Relaxed crystal structures

Mg2CoTa2O8 (C2/c), relaxed in r2SCAN:
{"group": "C2/c", "cell": {"a": 18.824, "b": 5.935, "c": 5.138, "beta": 89.93}, "sites": [["Mg", "8f", 0.2281, 0.1421, 0.2461], ["Co", "4e", 0, 0.1431, 0.25], ["Ta", "8f", 0.1149, 0.3343, 0.745], ["O", "8f", 0.058, 0.1246, 0.587], ["O", "8f", 0.07, 0.3886, 0.0821], ["O", "8f", 0.1862, 0.3971, 0.4559], ["O", "8f", 0.1907, 0.1454, 0.8825]]}

MgMn2SnO6 (R3), relaxed in r2SCAN:
{"group": "R3", "cell": {"a": 5.153, "c": 13.999}, "sites": [["Mg", "3a", 0, 0, 0], ["Mn", "3a", 0, 0, 0.2042], ["Mn", "3a", 0, 0, 0.7138], ["Sn", "3a", 0, 0, 0.5084], ["O", "9b", -0.0014, 0.2917, 0.113], ["O", "9b", 0.0372, 0.6968, 0.2732]]}

Mg2MnSnO6 (R3), relaxed in r2SCAN:
{"group": "R3", "cell": {"a": 5.11, "c": 13.838}, "sites": [["Mg", "3a", 0, 0, 0], ["Mn", "3a", 0, 0, 0.2043], ["Mg", "3a", 0, 0, 0.7156], ["Sn", "3a", 0, 0, 0.5072], ["O", "9b", -0.0047, 0.2884, 0.1131], ["O", "9b", 0.0379, 0.7013, 0.273]]}

CuMg2V2O8 (P21/c), relaxed in r2SCAN:
{"group": "P2_1/c", "cell": {"a": 6.388, "b": 8.12, "c": 6.162, "beta": 115.99}, "sites": [["Cu", "2a", 0, 0, 0], ["Mg", "4e", 0.2709, 0.2492, 0.3836], ["V", "4e", 0.2425, 0.6248, 0.1375], ["O", "4e", 0.0059, 0.2385, 0.0019], ["O", "4e", 0.225, 0.5025, 0.3571], ["O", "4e", 0.2461, 0.5029, 0.923], ["O", "4e", 0.4999, 0.2295, 0.2402]]}
